Relaxed surfaces of Tl2NiAs4Se8 (P-1)

Miller indices refer to the conventional cell with roughly a = 6.6 Å, b = 7.6 Å, c = 8.6 Å, alpha = 63.7°, beta = 93.5°, gamma = 93.6°. A slab's termination, or an adsorbate's site, needn't be the most stable one. Unless it was free, the lattice is the bulk crystal's, which may come from another functional.

A (011) slab (8 As, 2 Ni, 16 Se and 4 Tl atoms), relaxed in r2SCAN+rVV10:
30
Lattice="6.6905 0 0 0.1067 8.5188 0 0 0 26.9478" pbc="T T F"
Se 6.436 8.001 7.248
As 1.357 1.054 7.912
Se 2.988 7.749 8.09
Tl 2.086 4.485 8.337
Se 4.678 2.532 8.543
As 4.915 0.179 9.07
Se 4.938 5.419 9.909
Ni 6.212 3.472 10.029
Se 0.799 1.533 10.233
As 0.76 6.833 10.956
Se 1.213 4.473 11.289
Tl 3.751 2.328 11.675
Se 2.827 7.678 12.028
As 4.297 5.777 12.242
Se 6.078 7.287 12.911
Se 5.994 3.074 14.037
As 1.084 4.584 14.706
Se 2.554 2.684 14.919
Tl 1.63 8.034 15.273
Se 4.168 5.889 15.659
As 4.62 3.529 15.992
Se 4.475 0.31 16.714
Ni 5.86 6.889 16.918
Se 0.442 4.942 17.039
As 0.359 1.664 17.878
Se 0.702 7.829 18.405
Tl 3.295 5.876 18.611
Se 2.393 2.612 18.858
As 3.917 0.789 19.036
Se 5.636 2.361 19.7

A (001) slab (8 As, 2 Ni, 16 Se and 4 Tl atoms), relaxed in r2SCAN+rVV10:
30
Lattice="6.6905 0 0 -0.4366 7.7323 0 0 0 27.8058" pbc="T T F"
Se 2.814 7.534 7.181
As 0.727 6.284 7.563
Se 6.494 0.477 8.088
Se 4.918 4.666 8.224
Tl 2.158 2.938 8.254
As 4.229 6.874 8.999
Se 1.122 5.49 9.81
Ni 6.125 3.905 10.068
Se 4.474 2.281 10.35
As 1.356 0.936 11.205
Se 0.688 3.185 11.899
Tl 3.611 4.972 11.859
Se 5.84 7.402 12.295
As 4.876 1.621 12.653
Se 2.828 0.288 13.004
Se 2.67 3.761 14.802
As 0.621 2.429 15.153
Se 5.911 4.379 15.511
Se 4.81 0.864 15.907
Tl 1.45 6.809 15.947
As 4.141 3.113 16.601
Se 1.024 1.768 17.455
Ni 6.062 0.144 17.738
Se 3.938 6.291 17.996
As 0.831 4.907 18.807
Tl 3.339 1.112 19.552
Se 0.143 7.115 19.582
Se 5.693 3.572 19.718
As 4.334 5.498 20.243
Se 2.246 4.247 20.625

A (012) slab (12 As, 3 Ni, 24 Se and 6 Tl atoms), relaxed in r2SCAN+rVV10:
45
Lattice="6.6905 0 0 -0.3299 13.8276 0 0 0 26.9992" pbc="T T F"
Tl 1.625 5.526 7.405
Se 4.379 7.154 8.151
Se 4.182 3.943 8.364
As 0.219 8.899 8.416
As 0.831 2.35 8.556
Se 5.82 0.644 8.793
Se 2.313 10.15 8.756
Ni 5.661 5.52 9.221
Se 2.378 0.865 9.593
Se 0.637 7.027 9.882
Se 5.546 10.247 9.884
As 4.404 2.173 10.005
As 3.721 8.637 9.974
Se 0.296 3.939 10.325
Tl 3.282 5.388 11.247
Tl 1.172 12.087 11.425
Se 4.023 13.602 12.385
As 0.159 1.493 12.61
As 0.503 8.875 12.786
Se 3.614 10.472 12.864
Se 5.425 7.218 12.999
Se 2.203 2.801 13.103
Ni 5.274 11.979 13.5
Se 1.985 7.33 13.896
Se 5.453 2.912 14
Se 0.244 13.486 14.135
As 3.684 1.256 14.213
As 4.028 8.637 14.389
Se -0.165 10.356 14.614
Tl 2.685 11.87 15.575
Tl 0.906 4.742 15.752
Se 3.891 6.191 16.674
As 0.466 1.493 17.025
As 6.474 7.957 16.994
Se 3.551 3.104 17.118
Se 5.002 13.711 17.115
Se 1.809 9.265 17.406
Ni 5.217 4.61 17.778
Se 5.058 9.486 18.206
Se 1.545 13.808 18.244
As 3.356 7.78 18.443
As 3.969 1.231 18.584
Se 0.005 6.187 18.635
Se 6.499 2.976 18.848
Tl 2.562 4.604 19.594

A (01-1) slab (12 As, 3 Ni, 24 Se and 6 Tl atoms), relaxed in r2SCAN+rVV10:
45
Lattice="6.6905 0 0 0.9799 13.9296 0 0 0 31.6754" pbc="T T F"
Se 3.967 8.891 7.217
Se 0.708 9.908 7.511
As 6.012 8.127 8.299
As 2.498 9.311 9.024
Se 1.87 7.06 9.721
Se 5.726 8.786 10.613
Tl 4.677 5.762 10.664
Se 3.416 2.516 11.465
Ni 0.618 7.426 11.661
Se 6.878 3.543 11.922
Tl 3.013 9.241 12.372
As 5.482 1.646 12.456
Se 2.29 6.251 12.799
As 2.019 2.856 13.386
Se 5.993 7.717 13.557
Se 1.282 0.582 13.86
As 5.361 5.462 14.269
Tl 5.064 13.043 14.658
Se 5.063 2.121 14.798
As 1.836 6.903 15.096
Se 3.974 9.877 15.547
Ni 0.107 0.985 15.838
Se 0.486 5.017 15.833
Se 7.398 10.883 15.842
Se 3.91 6.023 16.128
As 6.048 8.997 16.579
Se 2.82 13.779 16.878
Tl 2.82 2.857 17.017
As 2.523 10.439 17.407
Se 5.622 1.388 17.816
Se 1.891 8.183 18.119
As 5.865 13.044 18.29
Se 5.594 9.649 18.876
As 1.422 0.325 19.219
Tl 4.871 6.659 19.303
Se 1.005 12.357 19.754
Ni 7.266 8.474 20.014
Se 4.467 13.384 20.211
Tl 3.207 10.138 21.012
Se 2.158 7.114 21.062
Se 6.014 8.84 21.954
As 5.386 6.59 22.651
As 1.872 7.773 23.376
Se 0.485 5.992 24.165
Se 3.916 7.009 24.459
